Relaxed structures from a DFT study of these cases:
- the etch reaction 1/2 In2O3(s) + 3 HCl(g) + TMEDA(g) → InCl3(TMEDA)(g) + 1.5 H2O(g) (TMEDA = tetramethylethylenediamine) of bulk In2O3 (Ia-3)
- a top In atom (originally bonded to 5 O) carrying 3 Cl and 1 TMEDA (the surface has 3 H on its O atoms; TMEDA = tetramethylethylenediamine) on bare bixbyite In2O3(111)
- a top In atom (originally bonded to 5 O) carrying 3 Cl (the surface has 3 H on its O atoms) on bare bixbyite In2O3(111)
- the reaction InCl3* + TMEDA(g) → InCl3(TMEDA)* (TMEDA = tetramethylethylenediamine) at a top In atom (originally bonded to 5 O) on bare bixbyite In2O3(111)
- the reaction InCl3(TMEDA)* + 3 H* (on O) → In vacancy holding 3 H + InCl3(TMEDA)(g) (TMEDA = tetramethylethylenediamine) at a top In atom (originally bonded to 5 O) on bare bixbyite In2O3(111)
- the reaction In* + 3 HCl(g) + TMEDA(g) → In vacancy holding 3 H + InCl3(TMEDA)(g) (TMEDA = tetramethylethylenediamine) at a top In atom (originally bonded to 5 O) on bare bixbyite In2O3(111)

They can include metastable forms and reference structures, such as a clean host or a free molecule. Learned potentials proposed many of the starting structures, and made any amorphous part.

A slab (C6Cl3H19In48N2O72), relaxed in r2SCAN+rVV10 with the first 40 atoms held:
150
Lattice="14.3236 0 0 -7.1618 12.4046 0 0 0 27.5" pbc="T T F"
O -0.072 6.263 6
O 1.769 9.211 6
O -1.705 9.331 6
O 3.417 6.011 6.369
O -3.668 6.436 6.37
O 0.243 12.359 6.369
O 10.505 0.03 6.508
O 8.788 2.981 6.468
O 1.933 3.287 6.508
O 5.347 3.3 6.468
O 7.343 6.12 6.468
O 9.039 9.083 6.508
In -0.003 8.268 6.784
In 6.966 1.944 6.857
In 9.152 5.06 6.857
In 5.36 5.396 6.857
In -1.804 5.543 6.966
In 3.259 8.071 6.965
In -1.463 11.191 6.966
In 10.611 2.016 7.104
In 3.6 2.203 7.105
In 1.517 5.307 7.093
In 7.267 8.181 7.105
In -3.327 8.433 7.094
In 1.802 11.065 7.093
In 0.326 2.225 7.333
In -5.4 11.005 7.333
In 5.066 11.575 7.333
O 1.904 0.682 7.372
O 12.775 1.308 7.37
O 6.798 10.41 7.373
O 5.116 0.781 7.595
O 11.085 4.04 7.595
O 5.277 7.579 7.595
O -0.346 4.232 7.854
O 3.665 9.989 7.854
O -3.326 10.585 7.854
O 1.596 7.308 8.069
O -1.633 7.364 8.07
O 0.03 10.133 8.069
O 7.194 2.215 8.975
O 5.455 5.025 8.984
O 8.818 5.163 8.954
O 10.513 1.826 9.225
O 3.527 2.387 9.241
O 7.48 8.2 9.233
O 1.915 4.871 9.327
O 1.979 11.646 9.346
O -3.909 8.318 9.376
O 0.321 1.986 9.473
O -5.597 11.163 9.476
O 5.274 11.68 9.46
In 5.357 1.241 9.747
In 10.541 4.002 9.745
In 12.584 1.363 9.802
In 5.568 7.118 9.781
In 6.849 10.221 9.818
In 2.064 0.854 9.882
In 0.006 4.138 9.977
In 7.189 4.161 9.973
In 3.576 10.335 9.971
In -3.592 10.358 9.988
In 1.73 6.907 10.122
In -2.043 7.456 10.117
In 0.31 10.446 10.102
In 8.725 1.145 10.172
In 3.761 4.288 10.201
In 8.976 6.996 10.171
O -0.334 6.275 10.479
O 1.866 9.008 10.471
O -1.572 9.548 10.495
O -1.94 3.397 10.564
O 5.183 9.036 10.577
O -3.244 12.382 10.595
O 6.854 0.052 10.718
O 10.845 5.897 10.706
O 3.776 6.456 10.745
O 5.598 3.069 11.041
O 8.876 3.232 10.994
O 7.113 6.082 10.989
O 12.722 0.952 11.843
O 1.719 0.984 11.945
O 7.121 10.555 11.861
H 5.446 3.111 11.997
O 0.294 4.04 12.097
O -3.852 10.127 12.124
O 3.489 10.665 12.093
O 3.197 4.14 12.197
O 9.101 0.689 12.278
O 9.214 7.519 12.331
O 1.481 6.983 12.506
In -0.352 6.031 12.63
O -1.922 7.603 12.593
In 2.102 9.073 12.61
In -1.79 9.689 12.624
O 0.358 10.234 12.628
In -1.523 2.965 12.824
In 10.732 6.103 12.833
In -0.015 12.384 12.835
In 3.495 6.112 12.93
In 5.335 9.567 12.859
In 11.084 0.171 12.96
In 8.61 9.511 12.972
In -3.873 12.272 12.98
In -0.007 0.015 13.104
In 1.798 2.85 13.111
In 9.087 2.901 13.074
In 7.418 6.4 13.063
O -1.97 4.978 13.448
O 3.79 8.175 13.411
O -1.88 11.648 13.398
O 8.989 4.991 13.476
O 5.522 5.58 13.475
O 7.264 1.955 13.64
O 10.954 2.223 13.62
O 6.944 8.359 13.608
O 0.001 1.984 13.932
O 5.4 11.443 13.935
O -5.519 11.334 13.982
O 3.232 1.677 14.17
H 5.509 4.915 14.188
H 6.694 2.314 14.347
Cl 2.268 4.805 15.031
Cl 5.784 3.529 15.739
H 1.24 0.067 15.822
H 0.244 2.24 15.868
In 3.706 2.162 16.094
C 1.395 0.176 16.893
Cl 4.865 0.193 16.903
C 0.543 2.42 16.905
H 0.777 3.476 17.017
N 1.718 1.581 17.22
H -4.934 11.942 17.181
H -6.674 12.279 17.429
H -0.282 2.152 17.577
H 4.832 5.104 17.612
H 3.072 5.254 17.564
C 3.911 4.859 18.134
N 3.79 3.395 18.251
H 5.86 3.051 18.38
C 2.063 1.678 18.649
H 1.805 3.806 18.756
H 2.828 0.926 18.856
C 4.967 2.879 18.977
C 2.562 3.062 18.999
H 4.869 1.809 19.14
H 3.927 5.311 19.133
H 1.178 1.44 19.254
H 5.06 3.399 19.938
H 2.751 3.131 20.077

A slab (C6Cl3H19In48N2O72), relaxed in r2SCAN+rVV10 with the first 40 atoms held:
150
Lattice="14.3236 0 0 -7.1618 12.4046 0 0 0 27.5" pbc="T T F"
O -0.072 6.263 6
O 1.769 9.211 6
O -1.705 9.331 6
O 3.417 6.011 6.369
O -3.668 6.436 6.37
O 0.243 12.359 6.369
O 10.505 0.03 6.508
O 8.788 2.981 6.468
O 1.933 3.287 6.508
O 5.347 3.3 6.468
O 7.343 6.12 6.468
O 9.039 9.083 6.508
In -0.003 8.268 6.784
In 6.966 1.944 6.857
In 9.152 5.06 6.857
In 5.36 5.396 6.857
In -1.804 5.543 6.966
In 3.259 8.071 6.965
In -1.463 11.191 6.966
In 10.611 2.016 7.104
In 3.6 2.203 7.105
In 1.517 5.307 7.093
In 7.267 8.181 7.105
In -3.327 8.433 7.094
In 1.802 11.065 7.093
In 0.326 2.225 7.333
In -5.4 11.005 7.333
In 5.066 11.575 7.333
O 1.904 0.682 7.372
O 12.775 1.308 7.37
O 6.798 10.41 7.373
O 5.116 0.781 7.595
O 11.085 4.04 7.595
O 5.277 7.579 7.595
O -0.346 4.232 7.854
O 3.665 9.989 7.854
O -3.326 10.585 7.854
O 1.596 7.308 8.069
O -1.633 7.364 8.07
O 0.03 10.133 8.069
O 7.191 2.219 8.975
O 5.454 5.025 8.986
O 8.817 5.163 8.955
O 10.513 1.829 9.225
O 3.527 2.386 9.242
O 7.479 8.197 9.234
O 1.917 4.871 9.329
O 1.98 11.652 9.341
O -3.908 8.313 9.376
O 0.319 1.985 9.471
O -5.598 11.162 9.476
O 5.276 11.68 9.46
In 5.355 1.241 9.747
In 10.542 4.003 9.745
In 12.584 1.363 9.801
In 5.564 7.115 9.785
In 6.849 10.218 9.818
In 2.059 0.856 9.88
In 0.007 4.137 9.977
In 7.187 4.162 9.975
In 3.577 10.34 9.969
In -3.591 10.35 9.983
In 1.727 6.91 10.124
In -2.04 7.451 10.118
In 0.312 10.449 10.099
In 8.725 1.149 10.167
In 3.757 4.285 10.207
In 8.975 6.994 10.174
O -0.34 6.265 10.481
O 1.872 9.019 10.459
O -1.57 9.545 10.493
O -1.94 3.395 10.566
O 5.182 9.034 10.577
O -3.249 12.376 10.591
O 6.857 0.055 10.713
O 10.843 5.896 10.709
O 3.777 6.444 10.756
O 5.606 3.059 11.049
O 8.876 3.235 10.996
O 7.111 6.079 10.995
O 12.731 0.949 11.841
O 1.723 0.997 11.946
O 7.125 10.552 11.862
H 5.383 3.137 11.989
O 0.31 4.033 12.091
O -3.854 10.115 12.119
O 3.494 10.672 12.09
O 3.239 4.107 12.22
O 9.106 0.697 12.273
O 9.214 7.512 12.336
O 1.483 7.001 12.452
In -0.331 6.023 12.642
O -1.912 7.601 12.6
In 2.107 9.079 12.6
In -1.782 9.686 12.622
O 0.365 10.239 12.627
In -1.512 2.966 12.817
In 10.74 6.103 12.835
In -0.004 12.388 12.83
In 3.477 6.108 12.946
In 5.335 9.566 12.859
In -3.879 12.249 12.933
In 11.091 0.173 12.959
In 8.608 9.502 12.974
In 0 0.015 13.106
In 1.813 2.859 13.148
In 9.1 2.901 13.074
In 7.417 6.393 13.068
O -1.878 11.66 13.347
O -1.962 4.975 13.444
O 3.789 8.178 13.407
O 8.993 4.989 13.484
O 5.517 5.583 13.501
O 10.966 2.222 13.62
O 6.941 8.353 13.61
O 7.311 1.932 13.711
O 0.008 1.984 13.928
O 5.405 11.443 13.937
O -5.517 11.325 13.984
O 3.207 1.597 14.211
H 5.486 4.884 14.175
H 6.702 2.313 14.37
Cl 2.083 4.967 14.931
H 0.491 2.007 15.777
Cl 5.597 3.444 15.758
H -5.659 12.151 15.954
In 3.863 1.69 16.125
Cl -2.198 11.996 16.564
C 0.705 2.201 16.831
H 0.956 3.254 16.956
C -5.649 12.342 17.031
N 1.828 1.361 17.302
H -0.191 1.967 17.419
H -4.888 11.707 17.482
H -6.632 12.103 17.452
H 6.375 2.7 18.221
H 3.03 3.994 18.215
H 4.749 4.351 18.178
N 4.322 2.32 18.427
H 5.962 1.029 18.641
C 3.992 3.737 18.657
C 2.004 1.575 18.755
C 5.719 2.074 18.82
H 3.798 0.401 19.011
H 1.651 2.578 18.994
C 3.443 1.419 19.188
H 1.37 0.872 19.306
H 3.968 3.955 19.732
H 5.854 2.311 19.883
H 3.525 1.63 20.263

A slab (C6Cl3H19In48N2O72), relaxed in r2SCAN+rVV10 with the first 40 atoms held:
150
Lattice="14.3236 0 0 -7.1618 12.4046 0 0 0 27.5" pbc="T T F"
O -0.072 6.263 6
O 1.769 9.211 6
O -1.705 9.331 6
O 3.417 6.011 6.369
O -3.668 6.436 6.37
O 0.243 12.359 6.369
O 10.505 0.03 6.508
O 8.788 2.981 6.468
O 1.933 3.287 6.508
O 5.347 3.3 6.468
O 7.343 6.12 6.468
O 9.039 9.083 6.508
In -0.003 8.268 6.784
In 6.966 1.944 6.857
In 9.152 5.06 6.857
In 5.36 5.396 6.857
In -1.804 5.543 6.966
In 3.259 8.071 6.965
In -1.463 11.191 6.966
In 10.611 2.016 7.104
In 3.6 2.203 7.105
In 1.517 5.307 7.093
In 7.267 8.181 7.105
In -3.327 8.433 7.094
In 1.802 11.065 7.093
In 0.326 2.225 7.333
In -5.4 11.005 7.333
In 5.066 11.575 7.333
O 1.904 0.682 7.372
O 12.775 1.308 7.37
O 6.798 10.41 7.373
O 5.116 0.781 7.595
O 11.085 4.04 7.595
O 5.277 7.579 7.595
O -0.346 4.232 7.854
O 3.665 9.989 7.854
O -3.326 10.585 7.854
O 1.596 7.308 8.069
O -1.633 7.364 8.07
O 0.03 10.133 8.069
O 7.244 2.196 8.942
O 8.783 5.154 8.948
O 5.44 5.057 8.97
O 10.527 1.811 9.224
O 3.48 2.38 9.248
O 7.475 8.207 9.237
O 1.962 4.842 9.405
O -3.928 8.291 9.356
O 1.977 11.636 9.362
O 0.303 1.986 9.465
O -5.589 11.146 9.476
O 5.28 11.674 9.478
In 10.525 3.991 9.736
In 2.052 0.837 9.802
In 5.364 1.334 9.785
In 12.579 1.36 9.827
In 5.585 7.117 9.761
In 6.852 10.216 9.843
In 0.003 4.138 9.966
In 7.136 4.132 9.978
In -3.578 10.327 9.957
In 3.567 10.321 9.987
In 1.747 6.892 10.115
In -2.062 7.421 10.107
In 0.302 10.451 10.111
In 8.723 1.146 10.155
In 8.959 6.973 10.167
In 3.828 4.237 10.321
O -0.314 6.265 10.457
O 1.89 8.977 10.492
O -1.595 9.53 10.455
O -1.943 3.4 10.575
O 5.182 9.028 10.604
O -3.238 12.375 10.614
O 6.825 0.09 10.729
O 10.811 5.87 10.705
O 3.809 6.438 10.748
O 5.57 3.1 11.04
O 8.881 3.238 10.961
O 7.1 6.083 11.006
O 1.631 0.95 11.855
O 12.715 0.97 11.887
O 7.145 10.533 11.895
O 0.281 4.045 12.096
O -3.812 10.102 12.097
O 3.466 10.677 12.121
O 9.114 0.737 12.284
O 9.208 7.528 12.342
O 3.167 4.242 12.432
O -1.958 7.531 12.426
O 0.315 10.319 12.375
H 6.445 2.575 12.494
O 1.499 6.974 12.535
In -0.361 6.052 12.604
In -1.764 9.58 12.595
In 2.025 9.114 12.657
In -3.884 12.185 12.748
In 7.175 0.038 12.833
In 10.716 6.084 12.835
In -1.536 2.976 12.856
In 3.57 6.267 12.854
In 5.335 9.595 12.863
In 11.061 0.188 12.995
In 1.758 2.777 12.959
In 9.033 2.901 13.028
In 8.644 9.498 13.044
In 14.304 0.014 13.129
In 7.416 6.415 13.069
O 6.964 2.186 13.252
H 5.478 4.638 13.328
H 4.274 2.214 13.389
O -1.957 4.992 13.468
O 8.967 4.988 13.481
O 3.765 8.248 13.465
O 10.918 2.258 13.634
O 5.507 5.572 13.587
O 6.932 8.361 13.648
O -1.842 11.524 13.624
O 3.539 1.684 13.733
O -5.47 11.396 13.939
O 0.071 2.01 13.957
O 5.395 11.459 13.955
Cl 0.018 8.737 14.909
Cl -3.315 9.194 15.357
Cl 0.749 12.211 15.367
H 3.043 0.515 15.539
In -1.399 10.8 15.587
H 5.11 1.59 15.651
H -4.446 11.435 16.441
C 3.143 0.028 16.502
C 5.17 1.305 16.701
N -2.582 12.361 16.865
H 6.213 1.312 17.007
H 2.613 0.625 17.254
H 4.6 2.023 17.3
H 1.022 9.13 17.322
H -1.137 8.191 17.557
H 1.295 10.857 17.588
N -0.71 10.228 17.785
C 0.74 9.986 17.929
H -2.505 9.141 18.116
C -1.43 9.011 18.21
C -2.475 11.901 18.264
H -3.214 11.111 18.403
H -0.344 12.174 18.418
C -1.088 11.396 18.603
H 4.418 0.319 18.939
H 0.972 9.787 18.981
H -1.172 8.771 19.248
H -1.039 11.137 19.668

A slab (C6Cl3H19In48N2O72), relaxed in r2SCAN+rVV10 with the first 40 atoms held:
150
Lattice="14.3236 0 0 -7.1618 12.4046 0 0 0 27.5" pbc="T T F"
O -0.072 6.263 6
O 1.769 9.211 6
O -1.705 9.331 6
O 3.417 6.011 6.369
O -3.668 6.436 6.37
O 0.243 12.359 6.369
O 10.505 0.03 6.508
O 8.788 2.981 6.468
O 1.933 3.287 6.508
O 5.347 3.3 6.468
O 7.343 6.12 6.468
O 9.039 9.083 6.508
In -0.003 8.268 6.784
In 6.966 1.944 6.857
In 9.152 5.06 6.857
In 5.36 5.396 6.857
In -1.804 5.543 6.966
In 3.259 8.071 6.965
In -1.463 11.191 6.966
In 10.611 2.016 7.104
In 3.6 2.203 7.105
In 1.517 5.307 7.093
In 7.267 8.181 7.105
In -3.327 8.433 7.094
In 1.802 11.065 7.093
In 0.326 2.225 7.333
In -5.4 11.005 7.333
In 5.066 11.575 7.333
O 1.904 0.682 7.372
O 12.775 1.308 7.37
O 6.798 10.41 7.373
O 5.116 0.781 7.595
O 11.085 4.04 7.595
O 5.277 7.579 7.595
O -0.346 4.232 7.854
O 3.665 9.989 7.854
O -3.326 10.585 7.854
O 1.596 7.308 8.069
O -1.633 7.364 8.07
O 0.03 10.133 8.069
O 7.243 2.195 8.942
O 8.782 5.153 8.948
O 5.439 5.057 8.97
O 10.526 1.811 9.225
O 3.48 2.38 9.248
O 7.475 8.206 9.237
O 1.962 4.842 9.405
O -3.928 8.29 9.356
O 1.976 11.637 9.362
O 0.303 1.986 9.465
O -5.589 11.146 9.476
O 5.28 11.674 9.477
In 10.525 3.99 9.736
In 2.052 0.837 9.801
In 5.364 1.333 9.785
In 12.579 1.36 9.827
In 5.585 7.117 9.761
In 6.852 10.216 9.844
In 0.003 4.138 9.967
In 7.136 4.132 9.978
In -3.578 10.326 9.957
In 3.567 10.322 9.987
In 1.747 6.892 10.114
In -2.063 7.42 10.107
In 0.302 10.453 10.111
In 8.722 1.145 10.157
In 8.958 6.972 10.167
In 3.828 4.237 10.321
O -0.313 6.265 10.457
O 1.89 8.977 10.491
O -1.594 9.531 10.456
O -1.943 3.4 10.575
O 5.181 9.028 10.604
O -3.238 12.374 10.613
O 6.825 0.09 10.733
O 10.81 5.869 10.705
O 3.808 6.439 10.749
O 5.57 3.1 11.04
O 8.88 3.237 10.962
O 7.099 6.082 11.006
O 1.631 0.952 11.855
O 12.715 0.97 11.887
O 7.145 10.533 11.895
O 0.281 4.046 12.096
O -3.813 10.1 12.096
O 3.467 10.678 12.12
O 9.112 0.736 12.289
O 9.207 7.527 12.341
O 3.167 4.243 12.432
O -1.96 7.529 12.423
O 0.317 10.32 12.377
H 6.444 2.575 12.494
O 1.497 6.977 12.539
In -0.362 6.053 12.604
In -1.763 9.579 12.595
In 2.027 9.116 12.654
In -3.885 12.185 12.747
In 7.173 0.037 12.838
In 10.715 6.083 12.834
In -1.536 2.976 12.856
In 3.569 6.268 12.854
In 5.336 9.595 12.863
In 11.061 0.188 12.996
In 1.758 2.778 12.959
In 9.032 2.9 13.029
In 8.645 9.498 13.046
In 14.304 0.015 13.127
In 7.415 6.416 13.069
O 6.962 2.186 13.253
H 5.476 4.639 13.33
H 4.277 2.213 13.395
O -1.958 4.992 13.469
O 8.966 4.987 13.481
O 3.765 8.249 13.465
O 10.918 2.258 13.634
O 5.506 5.573 13.587
O 6.932 8.362 13.648
O -1.849 11.523 13.623
O 3.539 1.685 13.733
O -5.472 11.398 13.936
O 0.072 2.01 13.956
O 5.395 11.46 13.955
Cl -0.018 8.737 14.908
Cl -3.351 9.199 15.357
Cl 0.721 12.214 15.38
H 3.03 0.555 15.541
In -1.429 10.802 15.59
H 5.091 1.605 15.7
H -4.486 11.454 16.396
C 3.11 0.041 16.492
C 5.144 1.295 16.743
N -2.619 12.353 16.872
H 6.186 1.286 17.052
H 2.575 0.621 17.252
H 1.002 9.158 17.311
H 4.578 2.003 17.358
H -1.147 8.173 17.528
H 1.244 10.88 17.627
N -0.751 10.213 17.789
C 0.701 9.992 17.939
H -2.531 9.096 18.093
C -1.455 8.98 18.19
C -2.538 11.862 18.263
H -3.273 11.063 18.367
H -0.414 12.15 18.469
C -1.155 11.363 18.621
H 4.332 0.261 18.949
H 0.928 9.767 18.987
H -1.199 8.729 19.226
H -1.127 11.082 19.682

A slab (C6Cl3H19In48N2O72), relaxed in r2SCAN+rVV10 with the first 40 atoms held:
150
Lattice="14.3236 0 0 -7.1618 12.4046 0 0 0 27.5" pbc="T T F"
O -0.072 6.263 6
O 1.769 9.211 6
O -1.705 9.331 6
O 3.417 6.011 6.369
O -3.668 6.436 6.37
O 0.243 12.359 6.369
O 10.505 0.03 6.508
O 8.788 2.981 6.468
O 1.933 3.287 6.508
O 5.347 3.3 6.468
O 7.343 6.12 6.468
O 9.039 9.083 6.508
In -0.003 8.268 6.784
In 6.966 1.944 6.857
In 9.152 5.06 6.857
In 5.36 5.396 6.857
In -1.804 5.543 6.966
In 3.259 8.071 6.965
In -1.463 11.191 6.966
In 10.611 2.016 7.104
In 3.6 2.203 7.105
In 1.517 5.307 7.093
In 7.267 8.181 7.105
In -3.327 8.433 7.094
In 1.802 11.065 7.093
In 0.326 2.225 7.333
In -5.4 11.005 7.333
In 5.066 11.575 7.333
O 1.904 0.682 7.372
O 12.775 1.308 7.37
O 6.798 10.41 7.373
O 5.116 0.781 7.595
O 11.085 4.04 7.595
O 5.277 7.579 7.595
O -0.346 4.232 7.854
O 3.665 9.989 7.854
O -3.326 10.585 7.854
O 1.596 7.308 8.069
O -1.633 7.364 8.07
O 0.03 10.133 8.069
O 8.794 5.2 8.944
O 7.191 2.219 8.959
O 5.433 5.023 8.987
O 10.528 1.835 9.217
O 7.473 8.202 9.241
O 3.539 2.376 9.259
O 1.974 11.647 9.304
O 1.909 4.868 9.359
O -3.942 8.289 9.35
O 0.315 1.977 9.507
O -5.598 11.177 9.487
O 5.29 11.691 9.467
In 10.533 4.01 9.738
In 5.387 1.219 9.765
In 5.565 7.131 9.77
In 6.851 10.229 9.827
In 2.07 0.866 9.879
In 12.561 1.348 9.901
In -3.601 10.313 9.949
In -0.025 4.145 9.973
In 7.174 4.171 9.956
In 3.577 10.364 9.966
In 8.719 1.156 10.113
In 1.718 6.922 10.127
In -2.07 7.443 10.104
In 0.308 10.451 10.105
In 3.756 4.276 10.235
In 8.945 6.988 10.201
O 1.904 9.015 10.45
O -1.6 9.528 10.446
O -0.349 6.28 10.468
O -1.956 3.398 10.589
O 5.194 9.048 10.582
O -3.246 12.34 10.576
O 10.828 5.901 10.716
O 3.786 6.456 10.737
O 6.867 0.043 10.754
O 5.578 3.071 11.038
O 8.867 3.31 10.95
O 7.046 6.074 11.029
O 7.137 10.588 11.882
O 12.703 0.96 11.961
O 1.881 1.063 12.01
H 5.693 2.95 11.995
O 9.181 0.825 12.112
O 0.238 4.072 12.102
O -3.859 10.056 12.083
O 3.516 10.705 12.066
O 3.146 4.212 12.252
O 9.156 7.507 12.35
O 1.479 7.021 12.487
O 0.328 10.177 12.456
In -0.376 6.075 12.613
O -1.951 7.603 12.591
In 2.117 9.143 12.605
In -1.767 9.675 12.576
In 10.692 6.094 12.841
In 5.335 9.632 12.835
In -3.798 12.128 12.79
In -1.568 2.962 12.887
In 3.554 6.218 12.878
In 0.217 12.306 12.933
In 1.737 2.925 13.043
In 9.078 2.899 13.017
In 8.588 9.493 12.984
In 7.318 6.344 13.113
In -0.02 0.036 13.198
In 10.937 0.14 13.175
O 7.136 2.022 13.392
O 3.8 8.249 13.414
O -1.834 11.628 13.385
O -1.981 5.001 13.46
O 8.953 4.992 13.465
O 6.906 8.352 13.646
O 10.92 2.257 13.713
O 5.432 5.555 13.777
O -5.442 11.37 13.937
O 0.085 2.039 13.976
O 5.412 11.442 13.999
H 6.788 2.253 14.265
O 1.888 11.819 14.313
Cl 3.865 2.152 14.552
Cl 2.426 5.299 15.137
H 1.819 11.877 15.27
In 4.888 4.481 15.46
H 5.261 7.84 15.454
Cl 7.098 3.562 16.029
H 3.643 7.474 16.063
H 7.159 6.79 16.319
C 4.685 7.596 16.345
H 2.253 2.875 16.936
N 5.205 6.342 16.932
H 4.78 8.411 17.073
H 4.242 1.538 17.175
C 6.629 6.563 17.243
N 4.116 3.593 17.599
C 2.649 3.5 17.734
H 2.191 4.481 17.664
H 7.078 5.679 17.686
H 5.749 2.266 17.76
C 4.669 2.251 17.877
H 3.392 6.176 17.936
H 6.726 7.418 17.922
C 4.448 5.999 18.149
C 4.669 4.558 18.573
H 2.404 3.052 18.704
H 5.737 4.351 18.664
H 4.407 1.954 18.9
H 4.734 6.672 18.969
H 4.214 4.388 19.557

A molecule (C6Cl3H16InN2), relaxed in r2SCAN+rVV10:
28
C6Cl3H16InN2
In -0.693 -0.479 -1.665
Cl -1.207 1.14 -3.355
Cl 1.265 -1.606 -2.429
Cl -2.762 -1.66 -1.579
N -0.312 -1.323 0.561
C -1.463 -1.073 1.445
C -0.056 -2.772 0.511
C 0.892 -0.612 1.013
C 0.694 0.889 0.94
N 0.327 1.328 -0.423
C 1.541 1.658 -1.199
C -0.542 2.518 -0.36
H -1.205 -1.308 2.485
H -1.786 -0.035 1.382
H -2.291 -1.696 1.118
H 0.809 -2.964 -0.12
H -0.926 -3.266 0.081
H 0.125 -3.16 1.52
H 1.714 -0.925 0.366
H 1.143 -0.896 2.044
H 1.608 1.399 1.264
H -0.098 1.196 1.623
H 1.253 1.889 -2.223
H 2.044 2.522 -0.751
H 2.214 0.804 -1.213
H -0.038 3.328 0.179
H -0.779 2.836 -1.372
H -1.471 2.268 0.154
